Relaxed structures from a DFT study of an adlayer of CO on Si-terminated MnP-type RhSi(011) (axes b < a < c)

They can include metastable forms and reference structures, such as a clean host or a free molecule. Learned potentials proposed many of the starting structures, and made any amorphous part.

A slab (C22O22Rh48Si48), relaxed in rev-vdW-DF2 with the first 48 atoms held:
140
Lattice="13.2151 0 0 -5.5688 11.9845 0 0 0 25" pbc="T T F"
Si 12.645 1.027 6
Si 5.431 1.414 6
Si 7.949 4.023 6
Si 0.735 4.41 6
Si 3.253 7.019 6
Si 9.255 7.406 6
Si -1.443 10.016 6
Si 4.559 10.403 6
Rh 10.353 0.718 6.726
Rh 1.421 2.201 6.726
Rh 5.657 3.714 6.726
Rh 9.94 5.197 6.726
Rh 0.961 6.71 6.726
Rh 5.244 8.194 6.726
Rh -3.735 9.707 6.726
Rh 0.548 11.19 6.726
Rh 3.475 0.243 6.992
Rh 7.711 1.756 6.992
Rh -1.221 3.239 6.992
Rh 3.015 4.752 6.992
Rh 7.298 6.235 6.992
Rh -1.681 7.748 6.992
Rh 2.602 9.231 6.992
Rh 6.838 10.744 6.992
Si 3.701 2.543 7.718
Si 9.702 2.93 7.718
Si -0.995 5.539 7.718
Si 5.006 5.926 7.718
Si 7.524 8.535 7.718
Si 0.31 8.922 7.718
Si 2.828 11.531 7.718
Si -4.386 11.918 7.718
Si 0.161 2.173 8.795
Si 6.162 2.559 8.795
Si 8.68 5.169 8.795
Si 1.466 5.556 8.795
Si 3.984 8.165 8.795
Si -3.23 8.552 8.795
Si -0.712 11.161 8.795
Si 5.289 11.548 8.795
Rh 6.848 0.35 9.521
Rh 11.084 1.863 9.521
Rh 2.152 3.346 9.521
Rh 6.388 4.859 9.521
Rh -2.544 6.343 9.521
Rh 1.692 7.856 9.521
Rh 5.975 9.339 9.521
Rh -3.004 10.852 9.521
Rh 8.442 2.878 9.776
Rh 3.733 5.894 9.771
Rh -0.961 8.911 9.755
Rh 3.31 10.351 9.81
Rh 7.59 11.93 9.794
Rh 4.235 1.425 9.939
Rh -0.48 4.412 9.905
Rh 8.044 7.425 9.85
Si -0.262 6.753 10.426
Si 4.442 3.759 10.488
Si 8.272 9.732 10.51
Si 9.178 0.67 10.585
Si 1.929 1.102 10.556
Si 10.408 4.067 10.598
Si 5.706 7.109 10.593
Si 1.033 10.078 10.614
Si 5.756 0.474 11.604
Si 11.74 0.908 11.629
Si 1.04 3.441 11.593
Si 7.124 3.997 11.581
Si 9.556 6.466 11.554
Si 2.442 6.958 11.596
Si 4.826 9.549 11.597
Si -2.204 10.029 11.593
Rh -1.699 7.782 12.424
Rh 6.967 10.614 12.355
Rh 7.707 1.783 12.485
Rh 0.389 5.647 12.508
Rh 7.319 6.299 12.54
Rh 5.039 2.692 12.59
Rh 3.045 4.698 12.585
Rh 0.759 1.192 12.748
Rh -1.194 3.293 12.722
Rh 2.648 9.277 12.721
Rh 3.566 0.304 12.78
Rh 8.857 8.61 12.781
Rh 9.297 4.306 12.879
Rh 4.596 7.213 12.87
Rh -0.02 10.261 12.935
Rh 4.324 11.722 12.889
Si 0.599 7.964 13.139
Si -3.942 11.05 13.182
Si 10.004 2.071 13.288
Si 5.503 5.086 13.268
Si -1.881 5.538 13.262
Si 1.976 11.53 13.319
Si 2.675 2.453 13.391
Si 6.412 8.57 13.4
C 6.615 2.309 14.046
C 1.699 5.186 14.014
C -2.673 8.401 14.041
C 4.411 4.026 14.177
C 8.197 7.047 14.151
C 8.15 10.095 14.174
C -0.753 3.326 14.54
C 4.124 0.466 14.569
C 0.199 0.864 14.595
C 2.902 9.192 14.584
C 8.793 4.32 14.738
C 4.147 6.858 14.743
C 4.878 11.304 14.666
C -0.267 10.129 14.851
C 0.566 7.603 15.004
C -1.943 5.791 15.13
C 10.071 1.965 15.186
O 6.597 2.489 15.205
O 1.625 5.107 15.188
O -2.573 8.655 15.185
C 2.04 11.829 15.194
C 2.82 2.798 15.315
O 8.409 6.923 15.3
C 6.598 8.883 15.336
O 4.015 3.673 15.395
O 7.718 9.825 15.41
O 4.469 0.633 15.656
O -0.089 0.653 15.685
O -0.547 3.414 15.674
O 2.945 9.214 15.74
O 3.886 6.59 15.826
O 5.147 11.149 15.777
O 8.618 4.318 15.875
O -0.231 10.088 16.001
O 0.471 7.368 16.119
O 7.671 0.076 16.313
O 10.062 1.891 16.328
O 2.28 2.454 16.309
O -1.984 5.958 16.261
O 6.07 8.503 16.325
C 6.13 5.209 17.175
C -3.347 11.008 17.174
O -3.547 10.656 18.233
O 6.087 5.014 18.291

A slab (C22O22Rh48Si48), relaxed in rev-vdW-DF2 with the first 48 atoms held:
140
Lattice="13.2151 0 0 -5.5688 11.9845 0 0 0 25" pbc="T T F"
Si 12.645 1.027 6
Si 5.431 1.414 6
Si 7.949 4.023 6
Si 0.735 4.41 6
Si 3.253 7.019 6
Si 9.255 7.406 6
Si -1.443 10.016 6
Si 4.559 10.403 6
Rh 10.353 0.718 6.726
Rh 1.421 2.201 6.726
Rh 5.657 3.714 6.726
Rh 9.94 5.197 6.726
Rh 0.961 6.71 6.726
Rh 5.244 8.194 6.726
Rh -3.735 9.707 6.726
Rh 0.548 11.19 6.726
Rh 3.475 0.243 6.992
Rh 7.711 1.756 6.992
Rh -1.221 3.239 6.992
Rh 3.015 4.752 6.992
Rh 7.298 6.235 6.992
Rh -1.681 7.748 6.992
Rh 2.602 9.231 6.992
Rh 6.838 10.744 6.992
Si 3.701 2.543 7.718
Si 9.702 2.93 7.718
Si -0.995 5.539 7.718
Si 5.006 5.926 7.718
Si 7.524 8.535 7.718
Si 0.31 8.922 7.718
Si 2.828 11.531 7.718
Si -4.386 11.918 7.718
Si 0.161 2.173 8.795
Si 6.162 2.559 8.795
Si 8.68 5.169 8.795
Si 1.466 5.556 8.795
Si 3.984 8.165 8.795
Si -3.23 8.552 8.795
Si -0.712 11.161 8.795
Si 5.289 11.548 8.795
Rh 6.848 0.35 9.521
Rh 11.084 1.863 9.521
Rh 2.152 3.346 9.521
Rh 6.388 4.859 9.521
Rh -2.544 6.343 9.521
Rh 1.692 7.856 9.521
Rh 5.975 9.339 9.521
Rh -3.004 10.852 9.521
Rh 8.432 2.883 9.749
Rh 7.583 11.927 9.701
Rh 3.731 5.894 9.799
Rh 8.034 7.408 9.793
Rh -0.946 8.923 9.764
Rh 4.204 1.412 9.918
Rh -0.476 4.39 9.902
Rh 3.352 10.389 9.866
Si -0.25 6.73 10.441
Si 9.149 0.709 10.475
Si 4.406 3.755 10.497
Si 8.276 9.723 10.453
Si 1.892 1.08 10.602
Si 10.404 4.057 10.607
Si 5.719 7.095 10.63
Si 1.032 10.057 10.576
Si 9.485 6.361 11.519
Si 5.638 0.366 11.582
Si 11.775 0.894 11.592
Si 1.031 3.421 11.608
Si 7.12 3.904 11.564
Si 2.302 6.832 11.586
Si 4.863 9.398 11.621
Si -2.377 9.957 11.614
Rh 6.92 10.693 12.144
Rh -1.765 7.655 12.244
Rh 7.632 1.615 12.394
Rh 7.235 6.218 12.368
Rh 0.268 5.504 12.549
Rh 2.551 9.048 12.474
Rh 5.11 2.633 12.55
Rh 8.839 8.581 12.645
Rh 3.454 0.212 12.72
Rh -1.362 3.142 12.671
Rh 3.201 4.904 12.713
Rh 4.174 11.576 12.661
Rh 0.808 1.268 12.869
Rh 9.281 4.266 12.881
Rh -0.118 10.122 12.868
Si 9.831 1.941 13.176
Si 5.476 4.985 13.233
Si 1.897 11.325 13.238
Si 2.843 2.52 13.259
Si 0.413 7.815 13.346
Si -4.216 10.933 13.334
Si -1.97 5.556 13.403
Rh 4.808 7.527 13.376
Si 6.671 9.024 13.713
C -2.769 8.217 13.895
C 6.476 2.087 14.005
C 7.953 7.113 14.01
C 0.606 4.785 14.281
C 3.137 8.602 14.282
C 4.741 11.185 14.441
C 3.89 0.225 14.548
C -1.366 2.954 14.536
C 3.061 5.537 14.488
C 0.523 1.156 14.782
C 8.822 4.323 14.758
C -0.414 9.895 14.766
C 9.553 1.717 15.048
C 2.996 2.774 15.133
C 5.684 4.712 15.107
O -2.639 8.29 15.063
O 6.496 2.034 15.183
C -1.422 6.089 15.233
O 8.119 6.874 15.157
C -0.006 7.14 15.187
C 5.2 7.356 15.242
C -4.429 10.416 15.181
C 1.915 11.428 15.156
O 0.81 4.261 15.29
O 2.885 8.807 15.413
C 7.405 9.612 15.447
O 2.955 5.797 15.61
O 4.977 11.072 15.568
O 4.168 0.349 15.659
O 11.736 2.995 15.686
O 0.541 1.14 15.933
O 8.691 4.345 15.899
O -0.438 9.84 15.913
O 9.226 1.599 16.137
O -3.69 10.59 16.113
O 3.225 2.942 16.241
O 5.816 4.5 16.22
O 0.575 7.229 16.221
O -1.792 5.761 16.312
O 1.888 11.443 16.294
O 5.333 7.398 16.379
O 7.026 9.49 16.575
C 0.662 4.854 18.472
O 0.292 5.492 19.333

A slab (C22O22Rh48Si48), relaxed in rev-vdW-DF2 with the first 48 atoms held:
140
Lattice="13.2151 0 0 -5.5688 11.9845 0 0 0 25" pbc="T T F"
Si 12.645 1.027 6
Si 5.431 1.414 6
Si 7.949 4.023 6
Si 0.735 4.41 6
Si 3.253 7.019 6
Si 9.255 7.406 6
Si -1.443 10.016 6
Si 4.559 10.403 6
Rh 10.353 0.718 6.726
Rh 1.421 2.201 6.726
Rh 5.657 3.714 6.726
Rh 9.94 5.197 6.726
Rh 0.961 6.71 6.726
Rh 5.244 8.194 6.726
Rh -3.735 9.707 6.726
Rh 0.548 11.19 6.726
Rh 3.475 0.243 6.992
Rh 7.711 1.756 6.992
Rh -1.221 3.239 6.992
Rh 3.015 4.752 6.992
Rh 7.298 6.235 6.992
Rh -1.681 7.748 6.992
Rh 2.602 9.231 6.992
Rh 6.838 10.744 6.992
Si 3.701 2.543 7.718
Si 9.702 2.93 7.718
Si -0.995 5.539 7.718
Si 5.006 5.926 7.718
Si 7.524 8.535 7.718
Si 0.31 8.922 7.718
Si 2.828 11.531 7.718
Si -4.386 11.918 7.718
Si 0.161 2.173 8.795
Si 6.162 2.559 8.795
Si 8.68 5.169 8.795
Si 1.466 5.556 8.795
Si 3.984 8.165 8.795
Si -3.23 8.552 8.795
Si -0.712 11.161 8.795
Si 5.289 11.548 8.795
Rh 6.848 0.35 9.521
Rh 11.084 1.863 9.521
Rh 2.152 3.346 9.521
Rh 6.388 4.859 9.521
Rh -2.544 6.343 9.521
Rh 1.692 7.856 9.521
Rh 5.975 9.339 9.521
Rh -3.004 10.852 9.521
Rh 8.476 2.961 9.728
Rh -0.525 4.36 9.799
Rh 3.759 5.925 9.805
Rh 8.025 7.353 9.8
Rh -0.951 8.868 9.813
Rh 3.333 10.408 9.784
Rh 7.59 11.904 9.786
Rh 4.227 1.412 9.862
Si 9.163 0.732 10.449
Si 4.45 3.72 10.477
Si 1.889 1.113 10.556
Si 10.436 4.126 10.592
Si -0.28 6.677 10.612
Si 5.768 7.057 10.559
Si 8.312 9.648 10.578
Si 1.018 10.086 10.607
Si 4.803 9.42 11.507
Si 5.75 0.426 11.601
Si 11.719 0.999 11.602
Si 0.902 3.554 11.586
Si 7.065 3.918 11.586
Si 9.56 6.593 11.646
Si 2.315 6.921 11.584
Si -2.339 9.855 11.572
Rh 7.791 1.673 12.12
Rh 2.543 9.256 12.348
Rh 6.793 10.712 12.34
Rh 3.436 0.139 12.446
Rh 2.964 4.669 12.375
Rh 5.074 2.6 12.662
Rh -1.308 3.312 12.651
Rh 7.281 6.268 12.718
Rh 4.536 7.19 12.744
Rh -1.542 7.887 12.701
Rh 4.179 11.586 12.693
Rh 0.725 1.28 12.837
Rh 9.231 4.167 12.752
Rh 0.441 5.774 12.959
Rh 8.89 8.727 12.967
Si 5.249 4.955 13.145
Si 2.77 2.43 13.196
Si 6.523 8.49 13.199
Si -4.151 11.046 13.232
Si 0.786 8.108 13.327
Si 9.858 1.92 13.358
Rh 0.078 10.536 13.368
Si -2.068 5.601 13.476
Si 1.96 11.977 13.66
C 3.315 10.104 13.999
C 5.817 11.31 13.969
C 1.976 5.08 14.1
C -1.527 11.586 14.229
C 5.557 2.077 14.434
C 8.481 3.838 14.505
C -1.657 8.358 14.526
C -1.389 3.301 14.555
C 7.396 6.208 14.613
C 4.067 7.184 14.611
C 0.351 1.406 14.714
C -0.599 5.711 14.767
C 8.964 8.398 14.869
C 5.14 4.678 15.028
C 2.875 2.475 15.126
C 6.276 8.776 15.094
O 3.495 9.823 15.138
O 6.007 11.438 15.123
C 9.567 1.359 15.233
C 10.06 5.966 15.193
C 1.197 7.897 15.164
C 0.433 10.345 15.241
C -4.203 11.068 15.188
O 2.18 4.978 15.261
C 8.173 0.562 15.406
O -1.836 11.723 15.367
O 7.996 3.61 15.528
O 5.697 1.851 15.557
O -1.552 3.377 15.693
O -1.637 8.519 15.673
O 7.207 6.241 15.757
O 4.024 7.149 15.762
O 0.291 1.548 15.856
O -0.379 5.763 15.925
O 8.922 8.375 16.023
O 4.969 4.491 16.142
O 10.241 1.423 16.22
O 1.459 7.67 16.25
O 6.143 8.938 16.212
O 2.955 2.385 16.258
O 10.143 5.723 16.319
O -4.422 10.988 16.302
O 0.512 10.393 16.382
O 7.763 0.426 16.522

A slab (C22O22Rh48Si48), relaxed in rev-vdW-DF2 with the first 48 atoms held:
140
Lattice="13.2151 0 0 -5.5688 11.9845 0 0 0 25" pbc="T T F"
Si 12.645 1.027 6
Si 5.431 1.414 6
Si 7.949 4.023 6
Si 0.735 4.41 6
Si 3.253 7.019 6
Si 9.255 7.406 6
Si -1.443 10.016 6
Si 4.559 10.403 6
Rh 10.353 0.718 6.726
Rh 1.421 2.201 6.726
Rh 5.657 3.714 6.726
Rh 9.94 5.197 6.726
Rh 0.961 6.71 6.726
Rh 5.244 8.194 6.726
Rh -3.735 9.707 6.726
Rh 0.548 11.19 6.726
Rh 3.475 0.243 6.992
Rh 7.711 1.756 6.992
Rh -1.221 3.239 6.992
Rh 3.015 4.752 6.992
Rh 7.298 6.235 6.992
Rh -1.681 7.748 6.992
Rh 2.602 9.231 6.992
Rh 6.838 10.744 6.992
Si 3.701 2.543 7.718
Si 9.702 2.93 7.718
Si -0.995 5.539 7.718
Si 5.006 5.926 7.718
Si 7.524 8.535 7.718
Si 0.31 8.922 7.718
Si 2.828 11.531 7.718
Si -4.386 11.918 7.718
Si 0.161 2.173 8.795
Si 6.162 2.559 8.795
Si 8.68 5.169 8.795
Si 1.466 5.556 8.795
Si 3.984 8.165 8.795
Si -3.23 8.552 8.795
Si -0.712 11.161 8.795
Si 5.289 11.548 8.795
Rh 6.848 0.35 9.521
Rh 11.084 1.863 9.521
Rh 2.152 3.346 9.521
Rh 6.388 4.859 9.521
Rh -2.544 6.343 9.521
Rh 1.692 7.856 9.521
Rh 5.975 9.339 9.521
Rh -3.004 10.852 9.521
Rh 8.438 2.878 9.772
Rh -0.529 4.348 9.793
Rh 3.772 5.948 9.816
Rh -0.954 8.87 9.772
Rh 3.294 10.34 9.793
Rh 7.596 11.94 9.815
Rh 4.231 1.433 9.853
Rh 8.055 7.425 9.854
Si 1.932 1.125 10.521
Si 4.449 3.743 10.506
Si 5.755 7.118 10.521
Si 8.272 9.735 10.506
Si 9.167 0.665 10.577
Si 10.408 4.07 10.602
Si -0.225 6.657 10.576
Si 1.016 10.062 10.602
Si 5.742 0.47 11.557
Si 11.694 0.888 11.614
Si 0.958 3.574 11.581
Si 7.127 3.983 11.572
Si 9.565 6.463 11.557
Si 2.301 6.88 11.614
Si 4.781 9.568 11.581
Si -2.264 9.975 11.572
Rh 3.11 4.575 12.344
Rh 6.933 10.567 12.344
Rh 3.463 0.282 12.536
Rh 7.684 1.794 12.476
Rh 7.286 6.275 12.536
Rh -1.708 7.786 12.476
Rh 0.691 1.134 12.676
Rh -1.214 3.317 12.72
Rh 4.513 7.125 12.676
Rh 2.61 9.309 12.719
Rh 5.016 2.614 12.754
Rh 8.839 8.606 12.754
Rh 9.289 4.323 12.884
Rh 0.474 5.736 12.885
Rh -0.102 10.315 12.884
Rh 4.298 11.729 12.886
Si 9.971 2.081 13.267
Si 2.51 2.498 13.296
Si 5.456 5.055 13.278
Si -1.897 5.548 13.297
Si 0.58 8.073 13.267
Si 6.332 8.491 13.294
Si -3.936 11.047 13.279
Si 1.927 11.54 13.298
C 4.326 1.058 14.141
C 6.673 2.404 14.069
C 4.224 4.083 14.135
C 8.148 7.05 14.141
C -2.719 8.396 14.068
C 8.047 10.076 14.134
C 0.105 0.833 14.507
C 3.928 6.824 14.507
C -0.924 3.256 14.58
C 2.902 9.248 14.579
C 1.013 5.328 14.673
C 4.838 11.322 14.674
C 8.857 4.375 14.765
C -0.533 10.366 14.765
C 9.913 1.932 15.164
O 6.728 2.65 15.217
C 2.637 2.833 15.229
C -1.913 5.83 15.176
C 0.525 7.925 15.164
O -2.664 8.642 15.217
C 6.458 8.826 15.227
C 1.91 11.821 15.177
O 4.519 0.962 15.294
O 3.751 3.781 15.348
O 8.341 6.956 15.295
O 7.573 9.773 15.347
O -0.212 0.637 15.593
O 3.609 6.628 15.593
O -0.835 3.299 15.732
O 2.992 9.292 15.731
O 1.275 5.17 15.785
O 5.1 11.164 15.785
O 8.754 4.423 15.909
O -0.637 10.413 15.91
O 2.076 2.452 16.2
O 5.898 8.444 16.198
O 7.478 0.069 16.297
O 9.776 1.823 16.295
O -1.912 6.063 16.296
O 0.391 7.816 16.296
C 6.03 5.317 16.814
C -3.356 11.307 16.776
O 6.028 5.188 17.94
O -3.353 11.17 17.9

A slab (C22O22Rh48Si48), relaxed in rev-vdW-DF2 with the first 48 atoms held:
140
Lattice="13.2151 0 0 -5.5688 11.9845 0 0 0 25" pbc="T T F"
Si 12.645 1.027 6
Si 5.431 1.414 6
Si 7.949 4.023 6
Si 0.735 4.41 6
Si 3.253 7.019 6
Si 9.255 7.406 6
Si -1.443 10.016 6
Si 4.559 10.403 6
Rh 10.353 0.718 6.726
Rh 1.421 2.201 6.726
Rh 5.657 3.714 6.726
Rh 9.94 5.197 6.726
Rh 0.961 6.71 6.726
Rh 5.244 8.194 6.726
Rh -3.735 9.707 6.726
Rh 0.548 11.19 6.726
Rh 3.475 0.243 6.992
Rh 7.711 1.756 6.992
Rh -1.221 3.239 6.992
Rh 3.015 4.752 6.992
Rh 7.298 6.235 6.992
Rh -1.681 7.748 6.992
Rh 2.602 9.231 6.992
Rh 6.838 10.744 6.992
Si 3.701 2.543 7.718
Si 9.702 2.93 7.718
Si -0.995 5.539 7.718
Si 5.006 5.926 7.718
Si 7.524 8.535 7.718
Si 0.31 8.922 7.718
Si 2.828 11.531 7.718
Si -4.386 11.918 7.718
Si 0.161 2.173 8.795
Si 6.162 2.559 8.795
Si 8.68 5.169 8.795
Si 1.466 5.556 8.795
Si 3.984 8.165 8.795
Si -3.23 8.552 8.795
Si -0.712 11.161 8.795
Si 5.289 11.548 8.795
Rh 6.848 0.35 9.521
Rh 11.084 1.863 9.521
Rh 2.152 3.346 9.521
Rh 6.388 4.859 9.521
Rh -2.544 6.343 9.521
Rh 1.692 7.856 9.521
Rh 5.975 9.339 9.521
Rh -3.004 10.852 9.521
Rh 8.437 2.892 9.779
Rh 3.748 5.915 9.789
Rh -0.94 8.924 9.77
Rh 3.354 10.4 9.795
Rh 7.574 11.927 9.763
Rh 4.212 1.4 9.908
Rh -0.49 4.402 9.891
Rh 8.044 7.394 9.901
Si 4.452 3.734 10.442
Si -0.253 6.743 10.437
Si 8.25 9.744 10.424
Si 9.155 0.704 10.515
Si 1.908 1.084 10.56
Si 10.414 4.05 10.611
Si 5.728 7.074 10.58
Si 1.057 10.059 10.582
Si 5.697 0.388 11.597
Si 11.74 0.873 11.628
Si 0.963 3.392 11.573
Si 7.107 3.932 11.609
Si 9.468 6.323 11.58
Si 2.289 6.915 11.587
Si 4.802 9.421 11.608
Si -2.278 9.959 11.58
Rh -1.784 7.62 12.292
Rh 6.926 10.559 12.3
Rh 2.952 4.661 12.37
Rh 2.537 9.169 12.376
Rh 7.668 1.65 12.467
Rh 0.354 5.647 12.522
Rh 8.842 8.59 12.526
Rh 5.082 2.65 12.559
Rh -1.228 3.266 12.694
Rh 7.274 6.227 12.726
Rh 4.224 11.596 12.726
Rh 3.548 0.279 12.802
Rh 0.745 1.184 12.787
Rh 4.55 7.17 12.802
Rh 9.276 4.204 12.919
Rh -0.128 10.103 12.856
Si -3.976 11.024 13.058
Si 9.993 1.951 13.223
Si 5.256 4.934 13.21
Si 1.917 11.337 13.239
Si 2.761 2.479 13.273
Si -1.928 5.488 13.409
Si 6.465 8.447 13.375
Si 0.219 7.718 13.697
C 1.792 5.258 13.942
C -2.877 8.216 13.888
C 6.493 2.102 14.023
C 8.159 9.999 14.026
C 1.886 8.58 14.228
C -0.637 3.328 14.473
C 7.902 6.401 14.486
C 4.684 11.006 14.469
C 3.907 0.341 14.649
C 0.206 0.787 14.614
C 4.123 7.126 14.684
C -0.47 9.95 14.743
C 8.8 3.973 14.776
O -2.805 8.415 15.047
C 10.248 1.745 15.098
C 2.637 2.699 15.149
C 5.292 4.663 15.1
O 1.879 5.343 15.114
O 6.421 2.077 15.197
C 2.004 11.469 15.178
C -1.658 5.955 15.284
C 6.707 8.788 15.309
O 2.204 8.99 15.311
O 7.818 9.734 15.29
C -0.439 7.057 15.457
O -0.314 3.407 15.58
O 8.277 6.551 15.567
O 4.931 10.744 15.567
O -0.02 0.545 15.715
O 4.103 0.438 15.78
O 3.993 7.071 15.822
O 8.496 3.828 15.876
O -0.508 9.964 15.894
O 10.381 1.587 16.224
O 5.247 4.434 16.217
O 2.583 2.833 16.283
O -2.199 5.532 16.265
O 2.036 11.747 16.283
O 6.301 8.402 16.352
O 0.022 7.244 16.54
C -3.414 10.423 17.5
O -3.539 9.566 18.23
C 7.266 6.043 18.487
O 7.922 6.739 19.095

A slab (C23O23Rh48Si48), relaxed in rev-vdW-DF2 with the first 48 atoms held:
142
Lattice="13.2151 0 0 -5.5688 11.9845 0 0 0 25" pbc="T T F"
Si 12.645 1.027 6
Si 5.431 1.414 6
Si 7.949 4.023 6
Si 0.735 4.41 6
Si 3.253 7.019 6
Si 9.255 7.406 6
Si -1.443 10.016 6
Si 4.559 10.403 6
Rh 10.353 0.718 6.726
Rh 1.421 2.201 6.726
Rh 5.657 3.714 6.726
Rh 9.94 5.197 6.726
Rh 0.961 6.71 6.726
Rh 5.244 8.194 6.726
Rh -3.735 9.707 6.726
Rh 0.548 11.19 6.726
Rh 3.475 0.243 6.992
Rh 7.711 1.756 6.992
Rh -1.221 3.239 6.992
Rh 3.015 4.752 6.992
Rh 7.298 6.235 6.992
Rh -1.681 7.748 6.992
Rh 2.602 9.231 6.992
Rh 6.838 10.744 6.992
Si 3.701 2.543 7.718
Si 9.702 2.93 7.718
Si -0.995 5.539 7.718
Si 5.006 5.926 7.718
Si 7.524 8.535 7.718
Si 0.31 8.922 7.718
Si 2.828 11.531 7.718
Si -4.386 11.918 7.718
Si 0.161 2.173 8.795
Si 6.162 2.559 8.795
Si 8.68 5.169 8.795
Si 1.466 5.556 8.795
Si 3.984 8.165 8.795
Si -3.23 8.552 8.795
Si -0.712 11.161 8.795
Si 5.289 11.548 8.795
Rh 6.848 0.35 9.521
Rh 11.084 1.863 9.521
Rh 2.152 3.346 9.521
Rh 6.388 4.859 9.521
Rh -2.544 6.343 9.521
Rh 1.692 7.856 9.521
Rh 5.975 9.339 9.521
Rh -3.004 10.852 9.521
Rh 8.434 2.92 9.743
Rh 4.223 1.393 9.826
Rh 3.744 5.868 9.809
Rh -0.96 8.889 9.77
Rh 7.602 11.943 9.83
Rh -0.471 4.437 9.884
Rh 8.042 7.415 9.908
Rh 3.34 10.401 9.915
Si 9.106 0.755 10.44
Si 8.278 9.738 10.44
Si 1.984 1.091 10.49
Si -0.236 6.731 10.519
Si 4.457 3.704 10.621
Si 10.412 4.102 10.623
Si 5.724 7.063 10.631
Si 1.003 10.095 10.621
Si 11.69 0.92 11.526
Si 5.696 0.618 11.63
Si 1.055 3.493 11.57
Si 7.258 4.052 11.594
Si 9.634 6.541 11.588
Si 2.48 6.932 11.64
Si 4.841 9.406 11.58
Si -2.181 10.028 11.589
Rh 7.738 1.798 12.425
Rh 6.774 10.708 12.401
Rh -1.263 3.105 12.536
Rh -1.668 7.811 12.519
Rh 0.709 1.236 12.567
Rh 8.96 8.778 12.575
Rh 4.208 11.668 12.572
Rh 3.534 0.27 12.742
Rh 3.227 4.778 12.663
Rh 0.344 5.519 12.704
Rh 7.491 6.331 12.722
Rh 2.673 9.254 12.692
Rh 9.421 4.261 13.017
Rh 4.753 7.297 13.031
Rh -0.016 10.221 12.955
Si 0.661 7.914 13.139
Si 9.991 1.97 13.243
Si 2.732 2.462 13.195
Si -4.17 11.062 13.198
Si 5.544 5.025 13.292
Si -1.895 5.541 13.31
Si 6.721 8.555 13.341
Si 1.929 11.539 13.263
Rh 5.228 2.664 13.396
C -2.809 8.527 14.037
C 5.629 11.162 13.991
C -0.494 2.013 14.077
C 7.064 2.315 14.209
C 0.38 4.82 14.473
C 3.02 5.023 14.528
C 8.166 6.501 14.462
C 3.063 9.376 14.514
C 3.749 0.007 14.589
C -0.235 9.915 14.848
C 9.343 4.149 14.942
C 4.589 7.296 14.945
C 1.032 7.472 14.939
C 2.177 2.308 14.997
C -4.434 11.193 15.05
C -1.793 6.059 15.131
C 1.799 11.776 15.136
C 9.966 1.576 15.164
O -0.712 1.857 15.228
C 5.967 5.024 15.172
O -2.804 8.809 15.183
C 6.942 8.821 15.208
O 5.643 11.101 15.171
O 7.454 2.446 15.325
C 4.789 2.56 15.253
O 0.388 4.436 15.566
O 8.535 6.644 15.553
O 3.063 5.019 15.686
O 3.196 9.522 15.656
O -1.753 11.932 15.745
O 1.234 7.217 16.04
O -0.218 9.695 15.981
O 1.857 2.104 16.08
O 9.533 4.163 16.081
O 4.635 7.323 16.098
O -4.729 11.414 16.137
O 9.876 1.226 16.242
O -1.756 6.443 16.211
O 6.325 4.92 16.254
O 7.134 8.935 16.33
O 1.689 11.835 16.276
O 4.754 2.517 16.402
C 5.355 10.885 18.405
O 6.219 11.61 18.515
O 1.82 9.495 18.665
C 2.459 8.572 18.827
